Crystal record: Ni10Al2SeS3 (Amm2)

Ni10Al2SeS3 was modelled from Ni5AlSe2 (I4/mmm; itself a constructed crystal) by replacing 75% of the Se by S in an ordered pattern.

VASP relaxed the cell in r2SCAN+rVV10, with PBE PAW potentials (Al, S, Ni, Se), a 450 eV cutoff, Gaussian smearing of 0.1 eV. A copy was also relaxed with rev-vdW-DF2 (VASP).

Computing times, on virtual CPUs of a shared Intel Xeon server
Method | k-points | One run
r2SCAN+rVV10 (VASP) | 6×6×6 | 4.5 min on 16 CPUs
rev-vdW-DF2 (VASP) | 6×6×6 | 2.4 min on 6 CPUs
mBEEF (VASP) | 6×6×6 | 9.1 min on 4 CPUs
One run is the wall time to compute the 16-atom cell from scratch, at fixed geometry with those k-points, plus any analysis of its bands, orbitals and charges, which differs between methods.

The properties listed below are for a state with no moment on Ni. The formation energy's elemental references include the S8 molecule. The density of states is a broadened average over interpolated bands, and can be 20% or more from the value at the Fermi level itself.

The crystal is orthorhombic, Amm2 (No. 38), with a = 4.978 Å, b = 4.978 Å, c = 17.571 Å. Its sites are Al 2a (0, 0, 0.5005), 2b (1/2, 0, 0.0006); Ni 2a (0, 0, 0.0002), 2b (1/2, 0, 0.5009), 8f (0.251, 0.249, 0.3996), 8f (0.250, 0.250, 0.1021); Se 2a (0, 0, 0.8150); S 2b (1/2, 0, 0.3264), 2b (1/2, 0, 0.6748), 2a (0, 0, 0.1749).

Property | r2SCAN+rVV10 | rev-vdW-DF2
Formation energy (eV/atom) | −0.498 | −0.491
Volume per atom (Å³) | 13.61 | 13.79
Density of states within 0.4 eV of E_F (states/eV per atom) | 0.52 | 0.57

It has no band gap in r2SCAN+rVV10, and the states at the Fermi level are mainly Ni d.